Relaxed structures: Fm-3m Ar(110) on C2/c Bi2Se3O10(110)

7 cells of Ar(110) on 2 of Bi2Se3O10(110), with [1-11] along [1-10]; the film is strained by +1.8% and −3.0% in the plane and +1.3% along its normal. The learned potential PET-MAD placed the film on the substrate, for up to three pairs of terminations. DFT then relaxed up to 6 Å on each side of the interface, with the rest of the substrate held and the rest of the film rigid, and the same atoms of each slab alone.

The interface (Ar70Bi24O120Se36), relaxed in r2SCAN+rVV10:
250
Lattice="-3.0391 8.1587 0 -13.0181 -8.1587 0 0 0 53.76" pbc="T T F"
O -6.872 -4.189 7.259
O -1.882 3.969 7.259
Se -13.963 -2.821 7.682
Se -5.934 -2.821 7.682
O -12.4 -3.33 7.878
O -7.41 4.829 7.878
O -9.741 -3.437 8.538
O -4.752 4.721 8.538
Se -10.064 -1.758 8.692
Se -5.075 6.401 8.692
O -14.143 -0.119 9.033
O -6.114 -0.119 9.033
O -11.517 0.771 9.031
O -3.488 0.771 9.031
Bi -8.004 -4.725 9.136
O -8.553 -1.164 9.124
Bi -3.015 3.434 9.136
O -3.563 6.995 9.124
O -14.424 -2.965 9.419
O -6.395 -2.965 9.419
O -10.35 -5.757 9.764
Se -12.982 0.798 9.757
Se -4.953 0.798 9.757
O -8.94 2.332 9.816
O -0.912 2.332 9.816
O -5.36 2.402 9.764
O -10.957 -1.88 10.178
O -5.968 6.279 10.178
Bi -11.898 -3.909 10.333
Bi -6.909 4.25 10.333
Bi -15.187 -1.369 10.849
Bi -7.158 -1.369 10.849
O -8.279 -3.397 11.137
O -3.29 4.762 11.137
O -13.032 0.241 11.318
O -5.004 0.241 11.318
Se -9.056 1.764 11.371
Se -1.027 1.764 11.371
O -8.899 0.129 11.497
O -0.87 0.129 11.497
O -13.074 -2.701 11.92
O -5.045 -2.701 11.92
O -10.578 2.006 11.954
O -2.549 2.007 11.954
O -12.856 -5.631 12.194
O -10.607 -3.99 12.241
O -7.866 2.527 12.194
O -5.617 4.169 12.241
Se -9.011 -3.726 12.68
Se -4.022 4.433 12.68
Bi -11.219 -0.469 12.759
Bi -3.19 -0.469 12.759
O -9.111 -2.052 13.198
O -4.122 6.107 13.198
Se -13.051 -3.212 13.597
O -14.834 -0.143 13.605
O -6.806 -0.143 13.605
Se -8.062 4.947 13.597
O -14.71 -2.988 13.912
O -6.681 -2.988 13.912
O -12.415 1.033 13.921
O -4.387 1.033 13.921
Se -11.035 -6.902 14.236
O -12.29 -1.812 14.228
O -4.262 -1.812 14.228
Se -6.045 1.257 14.236
O -9.985 0.097 14.634
O -1.956 0.097 14.634
Bi -7.921 -1.498 15.052
Bi -2.931 6.66 15.052
Se -10.06 1.76 15.223
Se -2.031 1.76 15.223
O -13.39 -6.274 15.589
O -8.666 -3.925 15.565
O -8.401 1.884 15.589
O -3.677 4.234 15.565
O -11.405 -4.386 15.8
O -6.415 3.772 15.8
O -13.999 0.757 15.928
O -5.971 0.757 15.928
Se -10.036 -3.751 16.475
O -14.136 -2.189 16.518
O -6.107 -2.188 16.518
Se -5.046 4.408 16.475
O -10.121 -2.109 16.674
O -10.82 1.45 16.727
O -2.792 1.45 16.727
O -5.132 6.05 16.674
Bi -11.935 -0.517 16.975
Bi -3.906 -0.517 16.975
Bi -12.151 -6.226 17.464
Bi -7.161 1.933 17.464
O -8.276 -0.033 17.712
O -0.247 -0.033 17.712
O -13.964 -4.634 17.765
O -8.975 3.525 17.765
O -9.95 -4.554 17.921
O -4.961 3.605 17.921
Se -14.05 -2.991 17.964
Se -6.021 -2.991 17.964
O -13.126 0.659 18.511
O -5.097 0.659 18.511
O -12.681 -2.356 18.639
O -4.652 -2.356 18.639
O -10.695 -0.468 18.85
O -2.667 -0.468 18.85
O -7.391 -2.817 18.875
O -2.401 5.341 18.875
Se -9.037 -0.344 19.216
Se -1.008 -0.344 19.216
Bi -11.175 2.915 19.387
Bi -3.147 2.915 19.387
O -9.111 1.319 19.805
O -1.083 1.319 19.805
O -11.795 -4.931 20.212
Se -13.051 0.159 20.203
Se -5.022 0.159 20.203
O -6.806 3.228 20.212
O -9.376 -3.755 20.527
O -14.71 0.384 20.518
O -6.681 0.384 20.518
O -4.387 4.404 20.527
Se -11.035 -3.531 20.843
O -12.29 1.56 20.834
O -4.262 1.56 20.834
Se -6.045 4.628 20.843
O -9.985 3.468 21.241
O -1.956 3.468 21.241
Bi -12.867 -6.282 21.673
Bi -7.865 1.875 21.672
Se -7.052 -3.012 21.753
Se -2.053 5.144 21.755
O -13.476 -2.752 22.198
O -5.465 -2.732 22.218
O -11.242 -1.123 22.265
O -3.195 -1.131 22.26
O -8.522 -0.601 22.425
O -11.012 -4.054 22.518
O -6.031 4.107 22.518
O -3.523 7.585 22.453
O -2.187 1.278 22.943
O -10.193 1.261 22.972
Se -10.027 -0.373 23.058
Se -2.003 -0.353 23.061
O -6.045 1.097 23.085
O -14.083 1.156 23.113
O -7.807 -3.338 23.282
O -2.801 4.82 23.289
Bi -8.887 -5.383 23.584
Bi -3.92 2.802 23.595
Bi -12.185 -2.863 24.103
Bi -7.211 5.315 24.121
O -13.125 -4.891 24.264
O -8.082 3.251 24.26
O -10.112 -0.968 24.605
O -2.092 -0.919 24.617
O -13.699 -0.991 24.675
Se -14.126 0.604 24.676
Se -6.143 0.627 24.671
O -5.64 -0.942 24.776
O -9.65 -3.795 25.024
O -4.638 4.409 25.037
Bi -8.044 -2.049 25.328
O -7.651 0.62 25.305
O -10.517 2.585 25.305
O -2.52 2.55 25.302
Bi -3.055 6.135 25.329
O -12.554 -7.516 25.393
O -12.974 1.537 25.402
O -5.085 1.653 25.412
Se -14.025 -5.019 25.747
Se -8.992 3.148 25.737
O -6.245 -3.319 25.84
O -14.348 -3.343 25.905
O -11.665 -3.45 26.575
O -6.668 4.724 26.576
Se -10.111 -3.979 26.759
Se -5.103 4.233 26.777
O -9.157 -2.624 27.191
O -4.186 5.615 27.199
Ar -2.959 0.399 27.731
Ar -10.293 0.478 27.867
Ar -13.646 -1.034 28.139
Ar -6.465 -0.899 28.177
Ar -6.788 2.349 29.232
Ar -13.388 -4.542 29.325
Ar -7.032 -4.205 29.322
Ar -10.12 -6.058 29.931
Ar -3.843 -2.325 30.044
Ar -0.292 0.042 30.201
Ar -10.482 -2.33 30.33
Ar -3.615 4.593 30.425
Ar -3.724 1.184 31.114
Ar -9.342 1.088 31.347
Ar -13.778 -2.115 32.06
Ar -6.47 -0.74 32.072
Ar -13.924 -5.714 32.849
Ar -8.17 -3.8 32.846
Ar -6.306 3.236 32.777
Ar -5.106 6.81 33.021
Ar -12.281 0.915 33.107
Ar -11.131 -4.836 34.772
Ar -5.118 -2.505 34.772
Ar -10.14 -1.34 34.772
Ar -15.162 -0.174 34.772
Ar -4.127 0.991 34.772
Ar -9.149 2.157 34.772
Ar -3.135 4.488 34.772
Ar -8.125 -3.671 36.625
Ar -13.147 -2.505 36.625
Ar -7.133 -0.174 36.625
Ar -12.155 0.991 36.625
Ar -1.12 2.157 36.625
Ar -6.142 3.322 36.625
Ar -5.15 6.819 36.625
Ar -11.131 -4.836 38.479
Ar -5.118 -2.505 38.479
Ar -10.14 -1.34 38.479
Ar -15.162 -0.174 38.479
Ar -4.127 0.991 38.479
Ar -9.149 2.157 38.479
Ar -3.135 4.488 38.479
Ar -8.125 -3.671 40.332
Ar -13.147 -2.505 40.332
Ar -7.133 -0.174 40.332
Ar -12.155 0.991 40.332
Ar -1.12 2.157 40.332
Ar -6.142 3.322 40.332
Ar -5.15 6.819 40.332
Ar -11.15 -4.843 42.349
Ar -5.137 -2.512 42.349
Ar -10.159 -1.347 42.349
Ar -15.181 -0.181 42.349
Ar -4.145 0.984 42.349
Ar -9.167 2.15 42.349
Ar -3.154 4.481 42.349
Ar -8.165 -3.676 44.279
Ar -13.187 -2.51 44.279
Ar -2.151 -1.345 44.279
Ar -7.173 -0.179 44.279
Ar -12.195 0.986 44.279
Ar -1.16 2.152 44.279
Ar -6.182 3.317 44.279
Ar -11.174 -4.842 46.235
Ar -5.16 -2.511 46.235
Ar -10.182 -1.345 46.235
Ar -15.204 -0.18 46.235
Ar -4.169 0.986 46.235
Ar -9.191 2.151 46.235
Ar -3.177 4.482 46.235

The strained slab of Fm-3m Ar(110) alone (Ar70), relaxed in r2SCAN+rVV10:
70
Lattice="-3.0391 8.1587 0 -13.0181 -8.1587 0 0 0 30.72" pbc="T T F"
Ar -8.147 -3.709 6.712
Ar -13.179 -2.549 6.704
Ar -7.165 -0.205 6.706
Ar -12.194 0.948 6.702
Ar -1.157 2.124 6.699
Ar -6.21 3.294 6.702
Ar -5.16 6.767 6.702
Ar -11.154 -4.888 8.642
Ar -5.145 -2.554 8.65
Ar -10.177 -1.386 8.629
Ar -15.186 -0.219 8.648
Ar -4.156 0.949 8.609
Ar -3.162 4.434 8.65
Ar -9.184 2.099 8.651
Ar -8.129 -3.696 10.584
Ar -13.142 -2.528 10.572
Ar -7.138 -0.201 10.576
Ar -12.157 0.969 10.57
Ar -1.119 2.128 10.579
Ar -6.135 3.288 10.566
Ar -5.153 6.794 10.574
Ar -11.071 -4.799 12.558
Ar -5.058 -2.468 12.558
Ar -10.08 -1.302 12.558
Ar -15.102 -0.137 12.558
Ar -4.067 1.029 12.558
Ar -9.088 2.195 12.558
Ar -3.075 4.526 12.558
Ar -8.065 -3.633 14.411
Ar -13.087 -2.468 14.411
Ar -7.073 -0.137 14.411
Ar -12.095 1.029 14.411
Ar -1.06 2.195 14.411
Ar -6.082 3.36 14.411
Ar -5.09 6.857 14.411
Ar -11.071 -4.799 16.265
Ar -5.058 -2.468 16.265
Ar -10.08 -1.302 16.265
Ar -15.102 -0.137 16.265
Ar -4.067 1.029 16.265
Ar -9.088 2.195 16.265
Ar -3.075 4.526 16.265
Ar -8.065 -3.633 18.118
Ar -13.087 -2.468 18.118
Ar -7.073 -0.137 18.118
Ar -12.095 1.029 18.118
Ar -1.06 2.195 18.118
Ar -6.082 3.36 18.118
Ar -5.09 6.857 18.118
Ar -11.09 -4.806 20.135
Ar -5.077 -2.475 20.135
Ar -10.098 -1.309 20.135
Ar -15.12 -0.144 20.135
Ar -4.085 1.022 20.135
Ar -9.107 2.188 20.135
Ar -3.094 4.519 20.135
Ar -8.105 -3.638 22.065
Ar -13.127 -2.473 22.065
Ar -2.091 -1.307 22.065
Ar -7.113 -0.142 22.065
Ar -12.135 1.024 22.065
Ar -1.1 2.189 22.065
Ar -6.122 3.355 22.065
Ar -11.113 -4.804 24.021
Ar -5.1 -2.473 24.021
Ar -10.122 -1.308 24.021
Ar -15.144 -0.142 24.021
Ar -4.109 1.023 24.021
Ar -9.131 2.189 24.021
Ar -3.117 4.52 24.021
